Relaxed structures: CaZrIr4Si4

In CaZrIr4Si4, one Ir atom in 12 was replaced by Ru, Pd or Pt. All runs used one cell of 30 atoms, in which the atoms and the lattice relaxed.

CaZrIr4Si4 (P4/mmm), relaxed in r2SCAN:
{"group": "P4/mmm", "cell": {"a": 4.023, "c": 9.9}, "sites": [["Ca", "1a", 0, 0, 0], ["Ir", "4i", 0, 0.5, 0.2557], ["Si", "2g", 0, 0, 0.3827], ["Si", "2h", 0.5, 0.5, 0.1253], ["Zr", "1d", 0.5, 0.5, 0.5]]}

CaZrIr4Si4 (P4/mmm), relaxed in PBEsol:
{"group": "P4/mmm", "cell": {"a": 4.002, "c": 9.884}, "sites": [["Ca", "1a", 0, 0, 0], ["Ir", "4i", 0, 0.5, 0.2555], ["Si", "2g", 0, 0, 0.3832], ["Si", "2h", 0.5, 0.5, 0.1241], ["Zr", "1d", 0.5, 0.5, 0.5]]}

Ru substituting for Ir in CaZrIr4Si4 (P4/mmm), 1 in 12, relaxed in r2SCAN:
30
Lattice="4.0317 4.0335 0 -4.0331 8.0683 0 0 0 9.8587" pbc="T T T"
Ca 0.004 4.035 0.01
Ca 4.027 4.033 0.01
Ca -0.001 8.068 0.009
Si -2.017 6.051 1.243
Si 1.99 2.018 1.256
Si 2.041 6.05 1.256
Ru 0 2.017 2.532
Ir 2.016 4.034 2.527
Ir 0.004 6.045 2.526
Ir -2.01 8.061 2.523
Ir 2.009 8.074 2.523
Ir -0.006 10.091 2.526
Si 0.001 0.025 3.751
Si -0.001 4.009 3.751
Si -0.001 8.068 3.765
Zr 2.008 2.021 4.921
Zr 2.023 6.046 4.921
Zr -2.017 6.051 4.921
Si 0 4.035 6.081
Si 4.031 4.033 6.081
Si -0.001 8.068 6.085
Ir 0 2.017 7.33
Ir -2.016 4.034 7.336
Ir 2.016 4.034 7.336
Ir -0.001 6.049 7.331
Ir -2.018 8.068 7.336
Ir -0.001 10.086 7.331
Si 2.015 2.016 8.626
Si -2.017 6.051 8.623
Si 2.016 6.051 8.626

Ru substituting for Ir in CaZrIr4Si4 (P4/mmm), 1 in 12, relaxed in PBEsol:
30
Lattice="4.0101 4.0117 0 -4.0113 8.0246 0 0 0 9.8407" pbc="T T T"
Ca 0.004 4.013 0.009
Ca 4.006 4.011 0.009
Ca -0.001 8.024 0.009
Si 1.979 2.006 1.242
Si -2.006 6.018 1.229
Si 2.031 6.017 1.242
Ru 0 2.006 2.524
Ir 2.005 4.012 2.518
Ir 0.004 6.012 2.518
Ir -2 8.018 2.516
Ir 1.998 8.03 2.516
Ir -0.006 10.037 2.518
Si 0.001 0.026 3.749
Si -0.001 3.986 3.749
Si -0.001 8.024 3.763
Zr 1.998 2.011 4.912
Zr -2.006 6.018 4.913
Zr 2.012 6.013 4.912
Si 0 4.013 6.065
Si 4.009 4.01 6.065
Si -0.001 8.024 6.069
Ir 0 2.006 7.319
Ir -2.005 4.012 7.325
Ir 2.005 4.012 7.325
Ir 0 6.017 7.321
Ir -2.007 8.025 7.325
Ir -0.001 10.032 7.321
Si 2.004 2.005 8.622
Si -2.006 6.018 8.619
Si 2.005 6.019 8.622

Pd substituting for Ir in CaZrIr4Si4 (P4/mmm), 1 in 12, relaxed in r2SCAN:
30
Lattice="4.0214 4.0173 0 -4.0146 8.0278 0 0 0 9.9486" pbc="T T T"
Si -2.006 6.021 1.25
Si 1.955 6.021 1.222
Si -1.946 10.039 1.222
Pd 0.001 2.008 2.516
Ir -1.995 3.996 2.545
Ir 2.012 4.016 2.536
Ir -0.003 6.024 2.546
Ir -2.017 8.047 2.545
Ir 0.012 10.036 2.546
Si 0.006 4.041 3.835
Si 0.005 8.03 3.81
Si 0.003 12.019 3.835
Zr -2.006 6.021 4.98
Zr 2.003 6.032 4.997
Zr -1.994 10.028 4.997
Si 0.005 8.03 6.14
Si 0.002 0.002 6.15
Si 0 4.013 6.15
Ir 0.001 2.008 7.419
Ir 2.012 4.016 7.401
Ir 0 6.026 7.405
Ir -2.004 8.029 7.405
Ir 2.013 8.031 7.405
Ir 0.009 10.034 7.405
Si -2.006 6.021 8.703
Si 2.006 6.022 8.698
Si -1.997 10.038 8.698
Ca -0.009 4.02 9.925
Ca -4.004 8.023 9.925
Ca 0.005 8.03 9.937

Pd substituting for Ir in CaZrIr4Si4 (P4/mmm), 1 in 12, relaxed in PBEsol:
30
Lattice="3.9979 3.9946 0 -3.9925 7.9838 0 0 0 9.9326" pbc="T T T"
Si -1.995 5.988 1.235
Si 1.948 5.988 1.21
Si -1.941 9.983 1.21
Pd 0.001 1.996 2.514
Ir -1.984 3.975 2.538
Ir 2 3.994 2.529
Ir -0.004 5.991 2.541
Ir -2.007 8.002 2.538
Ir 0.011 9.98 2.541
Si 0.006 4.016 3.833
Si 0.004 7.986 3.811
Si 0.001 11.955 3.833
Zr -1.995 5.988 4.973
Zr 1.988 5.999 4.989
Zr -1.98 9.972 4.989
Si 0.002 0.001 6.134
Si 0 3.991 6.134
Si 0.004 7.986 6.124
Ir 0.001 1.996 7.407
Ir 2 3.994 7.392
Ir 0 5.992 7.396
Ir -1.993 7.984 7.396
Ir 2 7.987 7.396
Ir 0.008 9.979 7.396
Si -1.995 5.988 8.701
Si 1.995 5.989 8.696
Si -1.987 9.983 8.696
Ca -0.008 3.999 9.908
Ca -3.983 7.978 9.908
Ca 0.004 7.986 9.921

Pt substituting for Ir in CaZrIr4Si4 (P4/mmm), 1 in 12, relaxed in r2SCAN:
30
Lattice="4.0175 4.0162 0 -4.0156 8.0305 0 0 0 9.9503" pbc="T T T"
Si -2.007 6.023 1.243
Si 1.959 6.024 1.219
Si -1.956 10.038 1.219
Pt 0 2.008 2.526
Ir -1.998 4.003 2.544
Ir 2.009 4.016 2.539
Ir -0.005 6.029 2.543
Ir -2.017 8.043 2.544
Ir 0.008 10.033 2.543
Si 0.002 4.052 3.838
Si 0.001 8.031 3.814
Si 0.001 12.011 3.838
Zr -2.007 6.023 4.984
Zr 1.998 6.031 4.995
Zr -1.995 10.031 4.995
Si 0.001 8.031 6.143
Si 0.001 0.002 6.152
Si -0.001 4.014 6.152
Ir 0 2.008 7.416
Ir 2.009 4.016 7.405
Ir -0.001 6.025 7.407
Ir -2.006 8.031 7.407
Ir 2.008 8.031 7.407
Ir 0.004 10.037 7.407
Si -2.007 6.023 8.704
Si 2.005 6.023 8.7
Si -2.003 10.04 8.7
Ca -0.008 4.018 9.929
Ca -4.007 8.028 9.929
Ca 0.001 8.031 9.936

Pt substituting for Ir in CaZrIr4Si4 (P4/mmm), 1 in 12, relaxed in PBEsol:
30
Lattice="3.9957 3.9949 0 -3.9942 7.9883 0 0 0 9.9346" pbc="T T T"
Si -1.997 5.991 1.229
Si 1.95 5.992 1.207
Si -1.948 9.985 1.207
Pt 0 1.997 2.522
Ir -1.987 3.983 2.538
Ir 1.998 3.995 2.533
Ir -0.005 5.998 2.538
Ir -2.006 8 2.538
Ir 0.008 9.98 2.538
Si 0.002 4.03 3.836
Si 0.001 7.989 3.814
Si 0 11.948 3.836
Zr -1.997 5.991 4.976
Zr 1.985 6 4.985
Zr -1.983 9.977 4.985
Si 0.001 0.002 6.136
Si -0.001 3.993 6.136
Si 0.001 7.989 6.128
Ir 0 1.997 7.405
Ir 1.998 3.995 7.396
Ir -0.001 5.994 7.398
Ir -1.995 7.988 7.398
Ir 1.997 7.989 7.398
Ir 0.003 9.984 7.398
Si -1.997 5.991 8.702
Si 1.995 5.991 8.697
Si -1.993 9.987 8.697
Ca -0.008 3.997 9.914
Ca -3.986 7.985 9.914
Ca 0.001 7.989 9.92
